Relaxed point defects in Zr3O5Cl2 (C2/m)

Each is one defect in a periodic cell, named by the atoms that it adds and removes. Nearby atoms may have rearranged, and its site needn't be the most stable one. Unless it was free, the lattice is the bulk crystal's, which may come from another functional.

N in place of one O atom (Cl20NO49Zr30, charge +1), relaxed in r2SCAN+rVV10:
100
Lattice="6.1331 -8.9715 -0.0428 6.1331 8.9715 -0.0428 -1.7894 0 13.201" pbc="T T T"
O 2.314 0.002 0.165
O 8.338 -1.654 0.329
O 8.338 1.656 0.305
O 7.985 -5.594 0.352
O 7.999 5.588 0.351
Zr 10.51 -1.94 0.568
Zr 4.479 0.005 0.641
Zr 10.505 1.936 0.564
Zr 4.621 -3.565 0.697
Zr 4.631 3.563 0.702
O 6.332 -7.65 0.947
O 6.678 -3.458 1.018
O 6.689 3.451 1.018
O 6.346 7.629 0.958
O 6.553 0.005 1.081
O 5.24 -5.409 1.895
O 5.246 5.395 1.894
O 5.066 -1.8 1.991
O 5.067 1.803 1.99
Zr 1.231 0.004 2.246
Zr 7.316 -5.257 2.324
Zr 7.205 -1.722 2.275
Zr 7.232 1.722 2.275
Zr 7.315 5.267 2.32
O 9.719 1.672 2.542
O 3.488 -3.674 2.561
O 9.771 -1.67 2.558
O 3.424 -0.001 2.567
O 3.486 3.679 2.559
O 7.966 -3.486 3.139
O 1.775 -1.88 3.091
O 1.787 1.889 3.075
O 7.962 3.499 3.144
O 7.905 -0.008 3.171
N 5.701 -8.903 3.478
Zr 3.869 -5.457 3.574
Zr 3.759 -1.831 3.627
Zr 3.764 1.834 3.623
Zr 3.871 5.454 3.578
Zr 9.865 -0.004 3.93
Cl 6.099 -5.354 4.701
Cl 6.057 -1.791 4.686
Cl 6.068 1.787 4.679
Cl 6.095 5.355 4.705
Cl -0.041 -0.049 5.206
Cl 3.307 -3.621 5.428
Cl 3.276 0.004 5.426
Cl 3.308 3.618 5.429
Cl 9.389 -1.916 5.514
Cl 9.413 1.912 5.514
Cl 7.191 -3.597 7.629
Cl 7.188 3.595 7.624
Cl 1.118 -1.765 7.688
Cl 7.188 -0.003 7.656
Cl 1.115 1.767 7.69
Cl 4.473 -5.392 8.302
Cl 10.616 -0.002 8.297
Cl 4.472 5.393 8.301
Cl 4.458 -1.723 8.387
Cl 4.456 1.719 8.379
Zr 6.796 -5.419 9.439
Zr 6.795 5.418 9.436
Zr 6.675 -1.829 9.47
Zr 0.528 -0.001 9.549
Zr 6.672 1.828 9.464
O 2.649 -3.488 9.83
O 8.714 -1.716 9.786
O 8.712 1.715 9.78
O 2.65 3.485 9.835
O 2.579 -0.002 9.951
Zr 3.312 -5.352 10.539
O 7.216 -3.605 10.531
O 6.898 0.001 10.539
O 7.214 3.603 10.525
Zr 3.316 5.35 10.541
O 0.849 -1.738 10.606
O 0.845 1.736 10.607
Zr 9.217 0.002 10.748
Zr 3.227 -1.762 10.857
Zr 3.227 1.755 10.852
O 5.472 -5.343 11.031
O 5.474 5.344 11.029
O 5.346 -1.992 11.168
O -1.01 -0.003 11.228
O 5.338 1.995 11.156
O 3.684 -6.835 11.997
O 3.746 -3.885 12.042
O 3.935 -0.003 11.977
O 3.75 3.892 12.049
O 3.687 6.828 12.004
Zr 5.918 -3.698 12.38
Zr 5.918 3.691 12.376
Zr -0.424 -1.763 12.463
Zr 5.952 -0.007 12.472
Zr -0.428 1.759 12.461
O 8.42 -0.005 12.748
O 2.328 -1.83 12.787
O 2.332 1.832 12.783
O 7.903 -3.735 13.129
O 7.909 3.732 13.117

N in place of one O atom (Cl20NO49Zr30, charge +3, atomic moments summing to 1.5 μB), loosely relaxed in r2SCAN+rVV10:
100
Lattice="6.1331 -8.9715 -0.0428 6.1331 8.9715 -0.0428 -1.7894 0 13.201" pbc="T T T"
O 2.294 0 0.182
O 8.01 -5.597 0.359
O 8.016 5.595 0.358
O 8.361 -1.558 0.501
O 8.359 1.558 0.5
Zr 10.507 -1.913 0.565
Zr 4.437 -0.001 0.567
Zr 10.507 1.912 0.564
Zr 4.545 -3.598 0.658
Zr 4.547 3.597 0.658
O 6.338 -7.658 0.939
O 6.341 7.651 0.941
O 6.651 -3.443 0.998
O 6.651 3.444 0.998
O 6.449 0 1.106
O 5.241 -5.364 1.866
O 5.24 5.362 1.868
O 4.959 -1.849 1.953
O 4.96 1.848 1.954
Zr 1.319 0 2.106
Zr 7.032 -1.739 2.23
Zr 7.034 1.739 2.23
Zr 7.333 -5.183 2.31
Zr 7.333 5.185 2.309
O 3.437 -3.704 2.581
O 10.109 -1.569 2.649
O 3.414 -0.001 2.567
O 10.106 1.568 2.648
O 3.436 3.703 2.58
O 8.044 -3.363 3.076
O 1.721 -1.871 3.059
O 7.905 0 3.122
O 1.721 1.871 3.057
O 8.042 3.365 3.076
Zr 3.922 -5.479 3.583
Zr 3.695 -1.862 3.623
Zr 3.695 1.86 3.622
Zr 3.922 5.477 3.583
N -0.185 0.001 3.944
Zr 9.688 -0.001 3.876
Cl 6.023 -1.75 4.641
Cl 6.023 1.75 4.642
Cl 6.165 -5.261 4.682
Cl 6.165 5.263 4.682
Cl 3.324 -3.651 5.429
Cl 0.251 -0.001 5.427
Cl 3.249 0 5.443
Cl 3.323 3.651 5.429
Cl 9.53 -1.867 5.557
Cl 9.531 1.867 5.557
Cl 7.197 -3.576 7.625
Cl 7.196 3.574 7.624
Cl 1.157 -1.778 7.678
Cl 7.183 -0.002 7.662
Cl 1.157 1.776 7.679
Cl 4.475 -5.387 8.292
Cl 10.625 -0.001 8.281
Cl 4.475 5.387 8.292
Cl 4.456 -1.724 8.415
Cl 4.455 1.721 8.414
Zr 6.786 -5.411 9.41
Zr 6.786 5.411 9.41
Zr 6.667 -1.817 9.468
Zr 0.521 0 9.54
Zr 6.667 1.817 9.467
O 2.636 -3.487 9.821
O 8.708 -1.716 9.775
O 8.707 1.715 9.774
O 2.636 3.486 9.821
O 2.564 -0.001 9.962
Zr 3.289 -5.355 10.507
O 7.193 -3.609 10.516
O 7.193 3.609 10.515
Zr 3.29 5.353 10.508
O 0.816 -1.743 10.58
O 6.887 0 10.557
O 0.816 1.742 10.581
Zr 9.214 0 10.729
Zr 3.231 -1.76 10.839
Zr 3.23 1.758 10.838
O 5.46 -5.345 11.031
O 5.46 5.344 11.031
O 5.358 -1.986 11.225
O -1.013 -0.001 11.236
O 5.358 1.985 11.224
O 3.672 -6.818 12.001
O 3.71 -3.904 12.036
O 3.938 0 11.979
O 3.711 3.903 12.036
O 3.672 6.815 12.003
Zr 5.887 -3.724 12.338
Zr 5.887 3.723 12.337
Zr -0.449 -1.787 12.419
Zr -0.45 1.785 12.419
Zr 5.966 -0.001 12.512
O 2.29 -1.827 12.743
O 8.417 -0.001 12.718
O 2.289 1.827 12.743
O 7.853 -3.684 13.115
O 7.854 3.682 13.112

N in place of one O atom (Cl20NO49Zr30, atomic moments summing to 0.7 μB), loosely relaxed in r2SCAN+rVV10:
100
Lattice="6.1331 -8.9715 -0.0428 6.1331 8.9715 -0.0428 -1.7894 0 13.201" pbc="T T T"
O 8.344 -5.38 0.324
O 8.345 -1.83 0.307
O 8.331 1.831 0.312
O 8.355 5.375 0.319
O 2.237 0.003 0.371
Zr 10.673 -1.79 0.642
Zr 10.673 1.79 0.638
Zr 4.534 -3.593 0.675
Zr 4.547 -0.003 0.69
Zr 4.534 3.593 0.672
O 6.641 -7.183 1.044
O 6.651 7.177 1.04
O 6.613 -3.631 1.054
O 6.713 -0.008 1.066
O 6.607 3.645 1.053
O 5.071 -5.418 1.926
O 5.087 -1.781 1.913
O 11.245 -0.01 1.884
O 5.095 1.777 1.911
O 5.066 5.431 1.929
Zr 7.256 -5.385 2.247
Zr 7.259 5.388 2.247
Zr 7.254 -1.8 2.274
Zr 1.137 0.001 2.291
Zr 7.252 1.8 2.27
O 3.481 -3.589 2.606
O 9.559 -1.748 2.556
O 3.476 0 2.62
O 9.574 1.747 2.552
O 3.49 3.589 2.603
O 7.922 -3.603 3.14
O 7.923 3.596 3.135
O 1.783 -1.791 3.187
O 1.787 1.795 3.181
N 7.824 0.004 3.32
Zr 3.782 -5.397 3.631
Zr 3.783 -1.796 3.638
Zr 9.953 0 3.646
Zr 3.787 1.796 3.636
Zr 3.781 5.397 3.632
Cl 6.094 -5.378 4.646
Cl 6.094 5.372 4.644
Cl 6.093 -1.813 4.668
Cl -0.014 0.005 4.728
Cl 6.094 1.809 4.669
Cl 3.325 -3.595 5.485
Cl 9.493 -1.815 5.471
Cl 3.333 0.001 5.493
Cl 9.484 1.813 5.47
Cl 3.326 3.596 5.482
Cl 7.167 -3.593 7.609
Cl 1.03 -1.796 7.647
Cl 7.161 0 7.601
Cl 1.033 1.794 7.65
Cl 7.168 3.59 7.609
Cl 4.398 -5.377 8.437
Cl 4.395 -1.8 8.434
Cl 10.529 0.003 8.407
Cl 4.394 1.8 8.434
Cl 4.399 5.37 8.437
Zr 6.696 -5.384 9.46
Zr 6.699 -1.795 9.454
Zr 0.576 0 9.499
Zr 6.699 1.795 9.455
Zr 6.696 5.385 9.459
O 8.709 -1.802 9.903
O 8.705 1.802 9.907
O 2.571 -3.592 9.956
O 2.582 0 9.962
O 2.568 3.59 9.958
O 7.006 -3.587 10.491
O 0.889 -1.794 10.525
O 7.038 -0.002 10.481
O 0.885 1.792 10.527
O 7.004 3.592 10.492
Zr 3.224 -5.386 10.843
Zr 3.226 -1.798 10.845
Zr 9.351 -0.001 10.795
Zr 3.228 1.796 10.845
Zr 3.221 5.385 10.843
O 5.391 -5.394 11.178
O 5.396 -1.776 11.167
O -0.726 -0.005 11.224
O 5.4 1.774 11.165
O 5.388 5.402 11.179
O 3.848 -7.195 12.041
O 3.858 -3.575 12.035
O 3.864 3.571 12.031
O 3.837 7.196 12.047
O 3.849 0.002 12.075
Zr 5.942 -3.588 12.419
Zr 5.959 -0.001 12.41
Zr 5.942 3.59 12.418
Zr -0.183 -1.793 12.45
Zr -0.181 1.793 12.452
O 8.253 0.007 12.744
O 2.165 -5.381 12.766
O 2.141 -1.802 12.77
O 2.142 1.806 12.772
O 2.163 5.369 12.765

N in place of one O atom (Cl20NO49Zr30, charge +2, atomic moments summing to 0.7 μB), loosely relaxed in r2SCAN+rVV10:
100
Lattice="6.1331 -8.9715 -0.0428 6.1331 8.9715 -0.0428 -1.7894 0 13.201" pbc="T T T"
O 2.31 0 0.156
O 8.003 -5.599 0.352
O 8.367 -1.589 0.449
O 8.364 1.59 0.438
O 8.029 5.598 0.351
Zr 10.517 -1.924 0.583
Zr 4.459 0.002 0.582
Zr 10.516 1.92 0.582
Zr 4.584 -3.586 0.677
Zr 4.597 3.586 0.68
O 6.344 -7.659 0.946
O 6.669 -3.439 0.996
O 6.681 3.444 0.993
O 6.354 7.641 0.953
O 6.485 0 1.09
O 5.249 -5.369 1.871
O 5.252 5.361 1.872
O 5.012 -1.836 1.975
O 5.025 1.842 1.977
Zr 1.319 0.001 2.151
Zr 7.329 -5.216 2.306
Zr 7.096 -1.724 2.255
Zr 7.115 1.724 2.255
Zr 7.33 5.224 2.302
O 3.437 0.004 2.546
O 3.461 -3.69 2.576
O 10.013 -1.622 2.639
O 9.978 1.627 2.631
O 3.459 3.691 2.572
O 8.01 -3.418 3.091
O 1.754 -1.87 3.064
O 7.955 -0.005 3.101
O 1.755 1.876 3.057
O 8.002 3.429 3.098
Zr 3.896 -5.465 3.585
Zr 3.728 -1.843 3.628
Zr 3.733 1.846 3.624
Zr 3.901 5.465 3.587
N -0.326 0.02 3.654
Zr 9.796 -0.003 3.936
Cl 6.142 -5.309 4.691
Cl 6.049 -1.748 4.664
Cl 6.052 1.745 4.663
Cl 6.143 5.314 4.693
Cl -0.03 -0.027 5.276
Cl 3.319 -3.619 5.44
Cl 3.243 0.003 5.412
Cl 3.32 3.622 5.437
Cl 9.383 -1.912 5.531
Cl 9.403 1.909 5.534
Cl 7.182 -3.589 7.63
Cl 7.178 3.589 7.625
Cl 1.122 -1.77 7.678
Cl 7.192 -0.003 7.66
Cl 1.117 1.77 7.678
Cl 4.471 -5.39 8.307
Cl 10.6 -0.002 8.297
Cl 4.471 5.393 8.306
Cl 4.45 -1.719 8.399
Cl 4.446 1.715 8.393
Zr 6.793 -5.422 9.425
Zr 6.793 5.422 9.423
Zr 6.671 -1.821 9.48
Zr 0.523 -0.001 9.539
Zr 6.668 1.821 9.474
O 2.645 -3.483 9.817
O 8.708 -1.718 9.789
O 8.706 1.718 9.78
O 2.645 3.483 9.819
O 2.573 -0.001 9.956
Zr 3.3 -5.35 10.524
O 7.208 -3.615 10.522
O 7.209 3.614 10.515
Zr 3.301 5.349 10.525
O 0.837 -1.738 10.592
O 6.891 0.001 10.559
O 0.834 1.736 10.592
Zr 9.212 0.004 10.741
Zr 3.237 -1.757 10.845
Zr 3.236 1.755 10.845
O 5.468 -5.351 11.031
O 5.469 5.35 11.031
O 5.362 -1.999 11.21
O -1.012 -0.004 11.228
O 5.359 2.002 11.199
O 3.676 -6.83 12
O 3.722 -3.907 12.036
O 3.956 0.001 11.961
O 3.726 3.908 12.038
O 3.677 6.819 12.009
Zr 5.903 -3.726 12.356
Zr -0.447 -1.78 12.434
Zr -0.448 1.776 12.433
Zr 5.906 3.718 12.35
Zr 5.971 -0.004 12.508
O 8.424 -0.003 12.736
O 2.331 -1.823 12.76
O 2.328 1.827 12.762
O 7.874 -3.702 13.124
O 7.88 3.695 13.114

N in place of one O atom (Cl20NO49Zr30, charge -1), loosely relaxed in r2SCAN+rVV10:
100
Lattice="6.1331 -8.9715 -0.0428 6.1331 8.9715 -0.0428 -1.7894 0 13.201" pbc="T T T"
O 8.463 -5.314 0.24
O 8.461 5.315 0.241
O 8.371 -1.97 0.395
O 1.969 -0.001 0.431
O 8.373 1.969 0.392
Zr 4.502 -3.61 0.702
Zr 10.665 -1.81 0.655
Zr 4.671 0 0.723
Zr 10.665 1.809 0.656
Zr 4.5 3.609 0.702
O 6.632 -6.934 1.038
O 6.63 6.935 1.039
O 6.598 -3.75 1.052
N 6.706 0.001 1.054
O 6.599 3.747 1.053
O 5.107 -1.87 1.945
O 11.338 0.001 1.87
O 5.106 1.869 1.945
O 4.916 -5.359 1.964
O 4.915 5.355 1.963
Zr 7.262 -5.359 2.277
Zr 7.268 -1.711 2.267
Zr 1.128 0 2.338
Zr 7.269 1.713 2.266
Zr 7.263 5.359 2.277
O 3.353 -3.552 2.629
O 9.619 -1.719 2.614
O 3.533 0 2.601
O 9.616 1.718 2.614
O 3.351 3.55 2.63
O 7.899 -3.539 3.158
O 1.749 -1.73 3.221
O 1.748 1.729 3.222
O 7.899 3.541 3.16
O 7.891 0 3.287
Zr 3.773 -1.788 3.645
Zr 3.773 1.786 3.645
Zr 3.72 -5.394 3.662
Zr 9.948 0 3.657
Zr 3.72 5.393 3.662
Cl 6.087 -5.376 4.629
Cl 6.087 5.378 4.628
Cl 6.042 -1.788 4.701
Cl 6.043 1.789 4.702
Cl -0.087 0 4.798
Cl 3.307 -3.585 5.506
Cl 9.442 -1.817 5.497
Cl 3.286 0 5.503
Cl 9.443 1.818 5.498
Cl 3.307 3.586 5.507
Cl 7.188 -3.582 7.631
Cl 1.01 -1.801 7.646
Cl 7.128 -0.001 7.612
Cl 1.01 1.8 7.645
Cl 7.188 3.582 7.63
Cl 4.434 -5.352 8.387
Cl 10.493 -0.001 8.442
Cl 4.434 5.351 8.387
Cl 4.404 -1.826 8.485
Cl 4.404 1.824 8.484
Zr 6.673 -5.381 9.472
Zr 6.718 -1.796 9.49
Zr 0.6 0.001 9.481
Zr 6.718 1.797 9.49
Zr 6.673 5.382 9.472
O 2.57 -3.622 9.941
O 8.722 -1.888 9.915
O 2.568 0 9.886
O 8.722 1.888 9.914
O 2.571 3.621 9.941
O 6.922 -3.625 10.514
O 0.934 -1.835 10.531
O 7.178 0.001 10.46
O 0.935 1.836 10.531
O 6.923 3.624 10.514
Zr 3.22 -5.344 10.825
Zr 9.347 0 10.788
Zr 3.22 5.343 10.825
Zr 3.18 -1.767 10.876
Zr 3.181 1.766 10.875
O 5.291 -5.452 11.2
O 5.472 -1.704 11.21
O -0.579 0.002 11.175
O 5.468 1.706 11.21
O 5.291 5.451 11.2
O 3.85 -3.44 12.046
O 3.799 -0.001 11.993
O 3.848 3.441 12.048
O 3.84 -7.437 12.099
O 3.842 7.437 12.098
Zr 5.908 -3.581 12.446
Zr 5.908 3.582 12.446
Zr -0.189 -1.764 12.48
Zr 5.969 0 12.456
Zr -0.188 1.764 12.479
O 2.317 -5.413 12.712
O 2.316 5.415 12.711
O 2.08 -1.711 12.82
O 2.079 1.709 12.82
O 8.088 -0.002 12.89
